Relaxed structures from a DFT study of an O vacancy in a stack of amorphous HfO2 between Pt(111) electrodes

They can include metastable forms and reference structures, such as a clean host or a free molecule. Learned potentials proposed many of the starting structures, and made any amorphous part.

A periodic cell (Hf46O91Pt75), relaxed in r2SCAN:
212
Lattice="10.0476 0 0 0.3865 10.0402 0 -0.5314 -0.224 28.2501" pbc="T T T"
Pt 4.289 8.533 -0.003
Pt 4.631 1.218 0.13
Pt 7.545 1.921 0.066
Pt 2.758 3.147 0.053
Pt 5.52 3.793 0.083
Pt 6.27 6.454 0.126
Pt 9.051 7.254 0.05
Pt 7.096 9.297 0.056
Pt 9.815 9.918 0.078
Pt 3.557 5.827 0.175
Pt 9.751 4.138 2.162
Pt 6.265 0.82 2.338
Pt 1.572 2.094 2.337
Pt 7.057 3.501 2.278
Pt 7.815 6.139 2.292
Pt 5.865 8.149 2.287
Pt 8.559 8.811 2.332
Pt 3.506 0.097 2.357
Pt 9 1.433 2.362
Pt 4.27 2.805 2.398
Pt 2.36 4.794 2.391
Pt 5.07 5.467 2.421
Pt 0.48 6.791 2.36
Pt 3.151 7.502 2.359
Pt 1.225 9.446 2.39
Pt 5.871 2.377 4.531
Pt 8.58 3.072 4.51
Pt 5.466 9.696 4.537
Pt 7.808 0.333 4.598
Pt 3.125 1.718 4.612
Pt 1.171 3.781 4.591
Pt 3.873 4.426 4.643
Pt 6.649 5.059 4.561
Pt 9.34 5.726 4.617
Pt 4.673 7.073 4.641
Pt 7.403 7.698 4.601
Pt 0.449 1.065 4.652
Pt 1.944 6.432 4.716
Pt 10.092 8.389 4.676
Pt 2.715 9.057 4.676
Pt 4.729 1.236 6.738
Pt 7.427 1.945 6.776
Pt 2.719 3.344 6.838
Pt 5.484 3.931 6.754
Pt 7.047 9.294 6.843
Pt 9.331 -0.028 6.939
Pt 1.973 0.642 6.884
Pt 0.023 2.685 6.884
Pt 8.17 4.662 6.851
Pt 6.221 6.619 6.865
Pt 8.935 7.341 6.927
Pt 4.31 8.648 6.879
Pt 3.507 6.007 6.951
Pt 0.794 5.33 7.061
Pt 1.541 8.011 7.092
Pt 4.323 2.784 8.963
Pt 3.576 0.231 9.115
Pt 6.238 0.83 9.108
Pt 1.625 2.296 9.135
Pt 7.024 3.461 9.093
Pt 5.166 5.471 9.091
Pt 8.891 1.549 9.237
Pt 7.75 6.275 9.196
Pt 3.151 7.669 9.241
Pt 5.875 8.24 9.206
Pt 9.64 4.213 9.315
Pt 2.342 4.974 9.252
Pt 1.205 9.734 9.315
Pt 0.327 6.963 9.383
Pt 8.517 8.947 9.428
O 5.247 4.74 11.088
O 2.822 5.076 11.294
O 3.16 7.856 11.326
O 0.863 0.159 11.391
O 9.209 4.239 11.378
Hf 3.796 3.134 11.488
O 9.87 6.8 11.478
Hf 4.7 6.649 11.746
Hf 8.854 0.8 11.826
Hf 7.134 4.087 11.829
O 3.683 0.974 11.977
Hf 1.251 8.204 11.961
Hf 7.826 7.983 12.081
Hf 0.931 4.894 12.188
O 5.732 8.33 12.204
O 7.008 -0.012 12.263
O 6.904 6.103 12.401
O 2.06 3.083 12.535
O 7.864 2.347 12.617
O 5.38 2.977 12.729
O 9.53 8.997 12.915
Hf 5.128 0.109 13.171
O 0.033 1.653 13.247
O 1.673 6.541 13.215
Hf 1.993 1.132 13.31
O 4.503 6.491 13.718
O 1.949 9.079 13.711
O 7.266 4.193 13.989
O 0.086 4.424 13.996
O 7.833 7.715 14.178
O 3.883 1.634 14.357
Hf 8.854 2.8 14.396
Hf 6.664 6.074 14.597
Hf 2.916 7.475 14.605
O 4.337 9.12 14.62
Hf 5.507 2.86 14.796
O 6.16 0.787 14.872
Hf 9.371 8.859 15.12
O 1.728 1.29 15.325
O 8.857 0.887 15.366
O 5.191 4.663 15.533
O 2.592 5.447 15.586
O 0.558 7.278 15.583
Hf 0.632 5.295 15.793
O 7.245 2.777 16.034
O 8.269 5.674 16.039
Hf 3.696 0.474 16.163
O 5.782 6.952 16.201
O 9.769 3.419 16.315
O 8.023 8.855 16.646
O 4.737 2.146 16.727
O 3.093 7.647 16.676
Hf 6.999 0.814 16.838
O 0.587 9.383 16.796
Hf 0.471 1.387 16.912
Hf 4.184 5.768 16.948
Hf 7.938 4.206 17.304
O 5.685 9.642 17.385
O 2.296 0.617 17.656
Hf 6.613 7.824 17.787
Hf 1.348 7.896 17.812
O 8.705 1.35 17.896
O 0.947 5.793 17.895
O 6.052 4.373 18.114
O 3.318 4.474 18.25
O 1.032 2.716 18.511
O 4.863 6.932 18.643
Hf 4.636 2.918 18.67
O 6.517 1.703 18.831
O 7.669 6.307 18.908
O 8.563 3.875 19.161
O 4.128 1.07 19.385
O 2.563 8.463 19.41
Hf 1.442 4.473 19.501
O 0.124 8.012 19.467
O 7.321 8.714 19.543
Hf 2.131 1.299 19.604
O 0.256 0.49 19.8
Hf 8.714 1.893 19.891
Hf 5.846 0.268 20.181
Hf 6.771 4.759 20.155
O 2.75 3.067 20.391
Hf 3.852 7.237 20.392
O 5.182 3.604 20.468
Hf 8.625 7.377 20.479
O 0.222 5.458 20.887
O 2.737 5.524 20.9
O 0.144 2.708 21.147
Hf 1.211 9.021 21.094
O 7.582 0.83 21.164
O 5.048 8.7 21.224
O 7.579 3.288 21.348
O 5.263 5.967 21.273
O 2.292 0.522 21.528
O 7.761 5.852 21.595
O 5.177 1.212 21.818
Hf 3.9 3.977 22.038
O 2.618 7.812 22.049
O 0.023 7.708 22.066
Hf 9.173 4.283 22.245
O 7.753 8.39 22.205
Hf 6.21 7.232 22.516
O 0.02 0.121 22.632
Hf 1.085 1.863 22.84
Hf 1.436 6.198 22.754
Hf 3.879 0.028 22.928
Hf 6.771 1.895 22.949
O 1.142 4.074 23
O 3.049 2.482 23.167
O 5.643 3.685 23.231
O 8.836 2.695 23.524
O 3.191 5.244 23.635
O 9.489 5.708 23.662
Hf 9.212 8.846 23.747
O 5.172 8.424 23.808
O 7.753 0.472 24.083
O 6.28 6.167 24.148
O 2.351 0.021 24.224
O 5.112 0.982 24.195
O 0.985 7.54 24.534
O 0.917 2.27 24.889
Hf 2.347 3.78 24.907
O 8.156 7.728 25.133
Hf 6.012 4.444 25.165
Hf 9.001 1.696 25.346
O 6.915 2.52 25.304
O -0.254 -0.149 25.39
Hf 9.415 6.14 25.617
Hf 5.852 7.747 25.598
Hf 1.974 8.946 25.637
O 4.258 3.319 25.67
O 7.931 4.813 25.948
O 1.088 5.002 25.876
Hf 5.359 1.461 26.058
O 3.857 8.26 26.164
O 6.366 9.564 26.317
O 5.355 5.956 26.408
Pt -0.42 2.249 28.01
Pt 7.839 4.353 28.069
Pt 0.456 4.944 28.144
Pt 1.481 0.289 28.18
Pt 1.084 7.664 28.157

A periodic cell (Hf46O91Pt75), relaxed in r2SCAN:
212
Lattice="10.0476 0 0 0.3865 10.0402 0 -0.5314 -0.224 28.2501" pbc="T T T"
Pt 7.557 1.881 0.044
Pt 2.795 3.102 0.022
Pt 9.077 7.219 0.025
Pt 7.112 9.262 0.043
Pt 4.666 1.185 0.144
Pt 5.556 3.762 0.079
Pt 3.585 5.787 0.138
Pt 6.301 6.426 0.096
Pt 9.834 9.868 0.054
Pt 9.79 4.165 2.119
Pt 6.303 0.835 2.343
Pt 9.035 1.46 2.34
Pt 1.609 2.116 2.312
Pt 7.096 3.506 2.277
Pt 2.393 4.815 2.346
Pt 7.843 6.15 2.264
Pt 0.501 6.814 2.347
Pt 3.182 7.519 2.327
Pt 5.897 8.171 2.264
Pt 8.596 8.829 2.318
Pt 3.536 0.114 2.372
Pt 4.306 2.819 2.391
Pt 5.106 5.482 2.392
Pt 1.256 9.47 2.379
Pt 5.899 2.431 4.548
Pt 8.619 3.138 4.505
Pt 6.691 5.12 4.543
Pt 7.846 0.419 4.601
Pt 0.49 1.138 4.627
Pt 3.16 1.775 4.613
Pt 1.211 3.848 4.56
Pt 3.914 4.481 4.613
Pt 9.37 5.792 4.61
Pt 4.715 7.14 4.588
Pt 7.462 7.783 4.562
Pt 5.503 9.759 4.554
Pt 1.974 6.492 4.667
Pt 10.128 8.466 4.673
Pt 2.749 9.116 4.673
Pt 4.75 1.358 6.779
Pt 7.443 2.075 6.803
Pt 2.778 3.427 6.83
Pt 5.521 4.051 6.764
Pt 6.306 6.757 6.781
Pt 7.08 9.421 6.846
Pt 9.356 0.087 6.912
Pt 2.008 0.735 6.878
Pt 0.07 2.782 6.863
Pt 8.212 4.766 6.856
Pt 3.543 6.098 6.874
Pt 8.986 7.45 6.945
Pt 4.348 8.734 6.87
Pt 0.85 5.419 7.038
Pt 1.6 8.104 7.048
Pt 5.197 5.679 9.008
Pt 3.611 0.371 9.121
Pt 6.269 0.992 9.144
Pt 1.671 2.4 9.131
Pt 4.373 2.963 9.053
Pt 7.033 3.659 9.144
Pt 8.917 1.693 9.201
Pt 2.467 5.059 9.23
Pt 7.79 6.4 9.209
Pt 3.195 7.784 9.23
Pt 5.916 8.394 9.174
Pt 1.223 9.821 9.241
Pt 9.721 4.335 9.284
Pt 0.398 7.051 9.325
Pt 8.554 9.061 9.415
O 0.764 0.141 11.264
O 2.994 5.097 11.27
O 3.195 7.796 11.324
O 9.468 4.354 11.366
O 0.225 6.841 11.4
Hf 4.794 6.515 11.63
Hf 3.929 3.046 11.65
Hf 8.808 0.867 11.772
O 5.377 4.461 11.786
Hf 7.439 4.261 11.871
O 5.718 8.39 12.021
O 3.463 0.929 12.13
Hf 7.781 8.111 12.061
Hf 1.399 8.344 12.092
O 6.997 0.083 12.315
Hf 1.139 5.036 12.256
O 6.967 6.252 12.266
O 7.879 2.479 12.632
O 2.244 3.233 12.725
O 9.538 9.023 12.901
O 0.019 1.735 13.045
O 5.268 2.317 13.05
Hf 5.099 0.15 13.124
O 1.789 6.657 13.411
Hf 1.926 1.316 13.526
O 4.614 6.469 13.629
O 1.978 9.245 13.885
O 0.239 4.545 14.025
O 7.599 4.496 13.979
O 7.751 7.788 14.159
Hf 8.991 2.857 14.424
Hf 6.528 6.154 14.529
O 4.495 9.056 14.527
Hf 3.184 7.533 14.681
O 3.49 1.509 14.867
O 5.993 0.64 15.01
Hf 5.283 2.631 15.015
Hf 9.331 8.896 15.096
O 1 2.212 15.193
O 8.74 0.897 15.296
O 5.251 4.57 15.481
Hf 0.82 5.325 15.803
O 2.78 5.707 15.77
O 0.327 7.215 15.8
O 7.192 2.787 15.985
O 5.372 7.054 16.099
Hf 3.837 0.032 16.368
O 9.56 3.828 16.411
O 7.63 6.048 16.366
O 2.996 8.32 16.596
O 8.015 8.854 16.644
O 0.563 9.483 16.734
Hf 6.959 0.803 16.88
Hf 0.388 1.468 16.898
O 4.885 1.885 16.923
Hf 4.361 5.482 17.062
Hf 7.786 4.29 17.284
O 2.285 0.864 17.497
Hf 6.73 7.586 17.636
O 5.76 9.462 17.564
Hf 1.287 7.954 17.762
O 8.652 1.366 17.868
O 1.098 5.826 17.946
O 5.857 4.277 18.131
O 3.219 4.207 18.174
O 0.836 2.689 18.582
O 4.819 6.786 18.614
Hf 4.539 2.711 18.771
O 6.489 1.58 18.927
O 7.625 6.114 18.939
O 8.337 3.748 19.133
O 4.039 0.846 19.414
O 0.077 7.951 19.44
O 2.538 8.474 19.385
Hf 1.419 4.426 19.457
O 7.304 8.485 19.488
Hf 2.041 1.215 19.566
O 0.196 0.4 19.755
Hf 8.641 1.811 19.886
Hf 5.838 0.047 20.131
Hf 6.704 4.618 20.19
Hf 3.791 7.153 20.337
O 2.711 2.954 20.354
O 5.133 3.447 20.526
Hf 8.615 7.21 20.475
O 0.117 5.353 20.83
O 2.671 5.437 20.879
O 7.559 0.669 21.148
Hf 1.157 8.944 21.071
O 0.073 2.581 21.185
O 5.003 8.552 21.196
O 5.164 5.849 21.268
O 7.536 3.153 21.38
O 2.225 0.444 21.507
O 7.681 5.716 21.619
O 5.166 1.02 21.787
Hf 3.836 3.906 22.041
O -0.009 7.606 22.048
O 2.571 7.728 22.014
O 7.712 8.252 22.18
Hf 9.133 4.174 22.253
Hf 6.149 7.111 22.484
O -0.032 0.017 22.625
Hf 1.038 1.758 22.843
Hf 1.393 6.124 22.759
Hf 3.826 -0.089 22.883
Hf 6.715 1.768 22.907
O 1.104 3.999 22.984
O 2.999 2.407 23.155
O 5.583 3.581 23.224
O 8.797 2.6 23.545
O 3.139 5.176 23.645
O 9.457 5.626 23.653
Hf 9.156 8.752 23.717
O 5.127 8.326 23.778
O 7.695 0.372 24.062
O 6.227 6.074 24.136
O 2.289 -0.057 24.187
O 5.029 0.886 24.176
O 0.954 7.455 24.523
O 0.874 2.189 24.896
Hf 2.299 3.692 24.905
Hf 5.959 4.353 25.148
O 8.107 7.639 25.12
Hf 8.945 1.606 25.344
O 6.86 2.424 25.302
O 0.079 9.802 25.381
Hf 9.355 6.057 25.608
Hf 5.816 7.674 25.571
Hf 1.934 8.879 25.615
O 4.203 3.235 25.655
O 7.885 4.721 25.92
O 1.038 4.922 25.897
Hf 5.306 1.367 26.028
O 3.834 8.23 26.144
O 6.358 9.488 26.298
O 5.316 5.89 26.394
Pt -0.401 2.197 27.994
Pt 7.861 4.306 28.046
Pt 0.485 4.877 28.077
Pt 1.507 0.25 28.167
Pt 1.109 7.619 28.154
Pt 3.774 8.274 28.233

A periodic cell (Hf46O92Pt75), relaxed in r2SCAN:
213
Lattice="10.0476 0 0 0.3865 10.0402 0 -0.5314 -0.224 28.2501" pbc="T T T"
Pt 9.032 7.324 0.04
Pt 7.06 9.331 0.041
Pt 9.795 9.932 0.014
Pt 4.585 1.192 0.134
Pt 5.4 3.799 0.097
Pt 3.57 5.853 0.133
Pt 6.266 6.433 0.078
Pt 8.942 1.531 2.236
Pt 9.753 4.201 2.164
Pt 5.851 8.201 2.246
Pt 6.242 0.887 2.287
Pt 1.546 2.139 2.307
Pt 7.027 3.56 2.258
Pt 2.352 4.836 2.338
Pt 7.8 6.192 2.275
Pt 0.456 6.843 2.345
Pt 3.131 7.543 2.337
Pt 8.542 8.886 2.307
Pt 3.473 0.131 2.364
Pt 4.242 2.837 2.391
Pt 5.059 5.518 2.398
Pt 1.19 9.503 2.361
Pt 7.779 0.433 4.549
Pt 5.838 2.435 4.532
Pt 8.558 3.136 4.494
Pt 6.637 5.114 4.54
Pt 5.451 9.779 4.521
Pt 0.396 1.145 4.571
Pt 3.086 1.787 4.595
Pt 1.162 3.856 4.563
Pt 3.863 4.49 4.613
Pt 9.315 5.793 4.609
Pt 4.667 7.154 4.585
Pt 7.401 7.785 4.552
Pt 10.064 8.464 4.649
Pt 1.925 6.497 4.669
Pt 2.682 9.13 4.658
Pt 1.946 0.723 6.849
Pt 4.685 1.337 6.751
Pt 7.386 2.049 6.775
Pt 0.014 2.761 6.849
Pt 2.72 3.418 6.824
Pt 5.472 4.032 6.758
Pt 6.247 6.74 6.774
Pt 4.29 8.727 6.847
Pt 7.023 9.406 6.812
Pt 9.301 0.071 6.868
Pt 8.154 4.743 6.851
Pt 3.493 6.086 6.873
Pt 8.931 7.43 6.927
Pt 0.786 5.4 7.029
Pt 1.544 8.082 7.022
Pt 4.317 2.918 9.016
Pt 5.145 5.644 9.005
Pt 3.571 0.33 9.103
Pt 6.228 0.949 9.112
Pt 1.607 2.352 9.107
Pt 6.983 3.607 9.13
Pt 8.874 1.648 9.184
Pt 2.406 5.013 9.213
Pt 7.736 6.366 9.182
Pt 3.153 7.736 9.206
Pt 5.87 8.356 9.154
Pt 1.176 9.761 9.181
Pt 9.652 4.3 9.285
Pt 0.344 7.008 9.318
Pt 8.506 9.021 9.361
O 0.747 0.02 11.191
O 2.895 5.073 11.226
O 9.346 4.34 11.339
O 3.192 7.782 11.294
O 0.159 6.831 11.411
Hf 3.89 3.043 11.619
O 5.306 4.523 11.608
Hf 4.795 6.557 11.676
Hf 8.853 0.796 11.772
Hf 7.308 4.139 11.913
O 3.516 0.946 12.073
Hf 1.407 8.28 12.125
O 5.758 8.348 12.075
Hf 1.052 5 12.228
Hf 7.82 8.028 12.172
O 7.036 0.026 12.255
O 7.008 6.156 12.318
O 7.987 2.414 12.649
O 2.207 3.216 12.706
O 5.36 2.401 12.909
O 9.578 8.982 12.95
O 0.09 1.586 13.065
Hf 5.16 0.197 13.165
O 1.79 6.575 13.411
Hf 2.031 1.292 13.536
O 4.596 6.428 13.658
O 2.071 9.196 13.861
O 7.177 4.251 14.022
O 0.08 4.532 13.97
O 7.79 7.712 14.198
Hf 9.078 2.741 14.444
O 4.606 8.997 14.545
Hf 6.482 6.099 14.624
O 3.717 1.44 14.72
Hf 3.193 7.531 14.726
O 6.227 0.685 14.884
Hf 5.584 2.777 14.92
O 1.147 2.174 15.164
Hf 9.438 8.864 15.166
O 8.876 0.868 15.354
O 5.06 4.54 15.607
Hf 0.809 5.296 15.767
O 0.476 7.247 15.774
O 2.732 5.769 15.899
O 7.341 2.818 16.073
O 5.414 6.982 16.197
Hf 3.941 0.044 16.34
O 9.651 3.638 16.319
O 7.736 6.013 16.307
O 3.107 8.365 16.601
O 8.115 8.842 16.648
Hf 7.091 0.809 16.844
O 5.091 1.839 16.768
O 0.712 9.477 16.805
Hf 0.502 1.485 16.915
Hf 4.287 5.563 17.283
O 2.429 0.957 17.443
Hf 8.084 4.369 17.394
O 5.859 9.457 17.561
Hf 6.843 7.549 17.661
O 0.484 5.534 17.785
Hf 1.424 7.846 17.798
O 8.769 1.335 17.895
O 6.018 4.326 18.097
O 3.288 3.921 18.173
O 0.907 2.717 18.637
Hf 4.807 2.662 18.568
O 2.686 6.32 18.631
O 5.186 6.774 18.775
O 6.613 1.546 18.906
O 7.82 6.11 18.902
O 8.375 3.751 19.248
O 4.144 0.954 19.379
Hf 1.529 4.567 19.372
O 2.648 8.795 19.428
Hf 2.154 1.24 19.54
O 0.249 7.937 19.464
O 7.444 8.494 19.49
O 0.273 0.532 19.897
Hf 8.642 1.827 19.893
Hf 5.859 0 20.1
Hf 6.628 4.7 20.151
Hf 3.742 7.131 20.248
O 5.006 3.516 20.41
Hf 8.733 7.213 20.479
O 2.369 2.916 20.753
O 0.144 5.379 20.869
O 2.677 5.411 21.002
O 7.531 0.673 21.146
Hf 1.259 9.013 21.088
O 5.08 8.556 21.182
O 5.129 5.848 21.328
O 7.386 3.225 21.372
O 2.371 0.442 21.545
O -0.271 2.526 21.504
O 7.678 5.773 21.574
O 5.117 1.045 21.715
Hf 3.836 3.934 22.034
O 2.636 7.73 21.981
O 0.052 7.683 22.056
O 7.769 8.275 22.223
Hf 8.998 4.221 22.348
Hf 6.189 7.12 22.468
O 0.133 0.056 22.707
Hf 1.22 1.853 22.671
Hf 1.39 6.11 22.661
Hf 6.697 1.803 22.762
Hf 3.916 -0.147 22.855
O 1.016 4.042 23.024
O 3.054 2.517 23.322
O 5.538 3.553 23.262
O 3.073 5.22 23.693
O 9.449 5.743 23.657
Hf 9.224 8.843 23.701
O 5.173 8.285 23.806
O 8.106 3.147 23.916
O 7.848 0.586 23.97
O 5.192 0.889 24.108
O 6.328 6.035 24.12
O 2.491 -0.011 24.296
O 0.93 7.546 24.56
O 0.734 2.262 24.711
Hf 2.304 3.754 24.882
Hf 6.157 4.277 25.099
O 8.105 7.742 25.138
Hf 8.939 1.714 25.328
O -0.3 -0.16 25.438
Hf 9.403 6.168 25.575
Hf 5.889 7.631 25.571
Hf 1.956 8.943 25.614
O 4.268 3.279 25.684
Hf 5.093 1.326 25.983
O 6.85 2.259 26.02
O 7.977 4.787 26.043
O 1 4.949 25.953
O 3.833 8.173 26.172
O 6.297 9.495 26.305
O 5.427 5.819 26.363
Pt -0.391 2.273 28.009
Pt 7.904 4.466 28.12
Pt 0.509 4.946 28.09
Pt 1.464 0.283 28.16
Pt 7.014 1.836 28.216
Pt 2.216 2.906 28.234
Pt 1.069 7.67 28.175
Pt 3.747 8.288 28.225

A periodic cell (Hf46O91Pt75), relaxed in HSE06:
212
Lattice="10.0476 0 0 0.3865 10.0402 0 -0.5314 -0.224 28.2501" pbc="T T T"
Pt 2.099 0.351 -0.002
Pt 7.622 1.788 0.034
Pt 9.129 7.104 0.038
Pt 7.144 9.17 0.026
Pt 2.839 2.951 0.059
Pt 5.641 3.647 0.094
Pt 3.642 5.636 0.147
Pt 6.358 6.29 0.08
Pt 9.884 9.744 0.088
Pt 4.739 1.079 0.196
Pt 9.77 4.122 2.041
Pt 7.826 6.042 2.241
Pt 5.916 8.101 2.243
Pt 9.046 1.372 2.349
Pt 1.566 2.045 2.32
Pt 7.102 3.42 2.299
Pt 2.366 4.782 2.288
Pt 8.597 8.711 2.296
Pt 6.383 0.781 2.373
Pt 4.288 2.757 2.405
Pt 5.096 5.4 2.379
Pt 0.518 6.777 2.381
Pt 3.238 7.498 2.35
Pt 3.585 0.09 2.451
Pt 1.271 9.395 2.454
Pt 8.59 3.139 4.503
Pt 1.19 3.922 4.488
Pt 6.646 5.112 4.508
Pt 7.483 7.795 4.523
Pt 7.853 0.441 4.635
Pt 0.513 1.19 4.631
Pt 3.126 1.8 4.636
Pt 5.826 2.405 4.586
Pt 3.872 4.533 4.581
Pt 9.328 5.794 4.584
Pt 4.733 7.171 4.573
Pt 5.492 9.742 4.589
Pt 1.943 6.536 4.686
Pt 10.1 8.488 4.724
Pt 2.708 9.115 4.748
Pt 5.504 4.169 6.748
Pt 6.304 6.871 6.735
Pt 4.723 1.413 6.822
Pt 7.383 2.169 6.828
Pt 0.038 2.89 6.809
Pt 2.774 3.541 6.777
Pt 8.172 4.891 6.827
Pt 7.05 9.515 6.839
Pt 9.363 0.23 6.91
Pt 2.014 0.801 6.918
Pt 3.498 6.182 6.863
Pt 4.287 8.772 6.913
Pt 8.983 7.587 6.955
Pt 0.792 5.492 7.062
Pt 1.562 8.155 7.139
Pt 4.369 3.114 9.015
Pt 5.192 5.838 8.963
Pt 1.67 2.53 9.051
Pt 7.041 3.821 9.104
Pt 3.667 0.536 9.163
Pt 6.292 1.163 9.231
Pt 8.925 1.847 9.182
Pt 2.456 5.193 9.241
Pt 7.795 6.575 9.18
Pt 5.933 8.579 9.159
Pt 9.735 4.508 9.307
Pt 3.19 7.929 9.3
Pt 1.221 9.947 9.26
Pt 0.426 7.2 9.409
Pt 8.564 9.214 9.388
O 2.981 5.131 11.236
O 0.75 0.184 11.254
O 9.452 4.404 11.347
O 3.214 7.838 11.349
O 0.144 6.91 11.436
Hf 3.93 3.06 11.621
Hf 4.808 6.535 11.609
Hf 8.807 0.898 11.757
O 5.367 4.478 11.783
Hf 7.428 4.274 11.858
O 5.752 8.403 11.976
O 3.462 0.957 12.121
Hf 7.82 8.114 12.055
Hf 1.395 8.382 12.087
Hf 1.131 5.067 12.235
O 6.973 6.264 12.238
O 7.02 0.084 12.323
O 7.886 2.502 12.624
O 2.247 3.263 12.695
O 9.552 9.062 12.915
O 0.016 1.756 13.047
O 5.265 2.324 13.032
Hf 5.11 0.157 13.094
O 1.791 6.685 13.388
Hf 1.927 1.353 13.519
O 4.63 6.493 13.612
O 2.002 9.277 13.86
O 7.597 4.512 13.966
O 0.248 4.562 14.009
O 7.767 7.781 14.14
Hf 8.993 2.874 14.42
Hf 6.526 6.162 14.522
O 4.505 9.078 14.508
Hf 3.198 7.551 14.66
O 3.485 1.538 14.867
O 5.99 0.656 14.992
Hf 5.285 2.635 14.997
Hf 9.325 8.905 15.101
O 0.989 2.225 15.198
O 8.738 0.909 15.306
O 5.244 4.573 15.469
Hf 0.826 5.337 15.786
O 2.784 5.728 15.754
O 0.32 7.218 15.805
O 7.192 2.8 15.981
O 5.359 7.054 16.09
Hf 3.836 0.045 16.349
O 9.555 3.864 16.4
O 7.603 6.051 16.371
O 2.99 8.34 16.569
O 8.003 8.86 16.634
O 0.559 9.482 16.729
Hf 6.956 0.81 16.869
Hf 0.381 1.46 16.896
O 4.897 1.885 16.912
Hf 4.357 5.479 17.047
Hf 7.782 4.295 17.288
O 2.282 0.863 17.498
O 5.755 9.463 17.536
Hf 6.714 7.591 17.63
Hf 1.294 7.954 17.758
O 8.648 1.373 17.866
O 1.132 5.832 17.939
O 5.856 4.273 18.131
O 3.227 4.188 18.161
O 0.838 2.682 18.587
O 4.811 6.78 18.604
Hf 4.551 2.699 18.763
O 6.486 1.562 18.927
O 7.619 6.109 18.94
O 8.323 3.737 19.137
O 4.04 0.84 19.413
Hf 1.448 4.417 19.444
O 0.074 7.933 19.439
O 2.537 8.452 19.386
O 7.289 8.477 19.486
Hf 2.039 1.201 19.565
O 0.198 0.384 19.751
Hf 8.629 1.799 19.886
Hf 5.83 0.04 20.146
Hf 6.701 4.609 20.191
Hf 3.802 7.138 20.346
O 2.705 2.937 20.356
O 5.126 3.444 20.52
Hf 8.604 7.205 20.47
O 0.15 5.32 20.848
O 2.695 5.407 20.878
O 7.547 0.657 21.148
Hf 1.156 8.92 21.065
O 0.053 2.544 21.193
O 5.006 8.536 21.217
O 5.182 5.848 21.265
O 7.526 3.138 21.384
O 2.22 0.419 21.51
O 7.695 5.699 21.614
O 5.158 1.006 21.801
Hf 3.833 3.862 22.047
O -0.011 7.581 22.045
O 2.559 7.69 21.996
Hf 9.133 4.136 22.25
O 7.713 8.228 22.181
Hf 6.157 7.086 22.507
O -0.031 -0.019 22.624
Hf 1.386 6.083 22.729
Hf 1.025 1.723 22.839
Hf 3.83 -0.111 22.904
Hf 6.713 1.743 22.924
O 1.101 3.951 22.984
O 2.988 2.365 23.165
O 5.571 3.547 23.231
O 8.785 2.572 23.551
O 3.12 5.125 23.645
O 9.479 5.582 23.65
Hf 9.163 8.717 23.722
O 5.123 8.292 23.793
O 7.708 0.341 24.071
O 2.299 -0.118 24.209
O 5.041 0.843 24.193
O 6.196 6.036 24.154
O 0.95 7.411 24.536
O 0.865 2.147 24.891
Hf 2.294 3.64 24.896
O 8.112 7.586 25.098
Hf 5.94 4.306 25.162
Hf 8.933 1.561 25.345
O 6.849 2.381 25.299
O 0.084 9.76 25.385
Hf 9.341 6.017 25.597
Hf 5.78 7.624 25.595
Hf 1.924 8.832 25.63
O 4.183 3.171 25.657
O 7.875 4.673 25.899
O 1.022 4.858 25.945
Hf 5.312 1.32 26.054
O 3.818 8.171 26.177
O 6.352 9.428 26.322
O 5.296 5.828 26.41
Pt -0.353 2.057 28.01
Pt 7.993 4.223 27.965
Pt 0.589 4.756 28.015
Pt 1.157 7.515 28.214
Pt 3.818 8.144 28.237
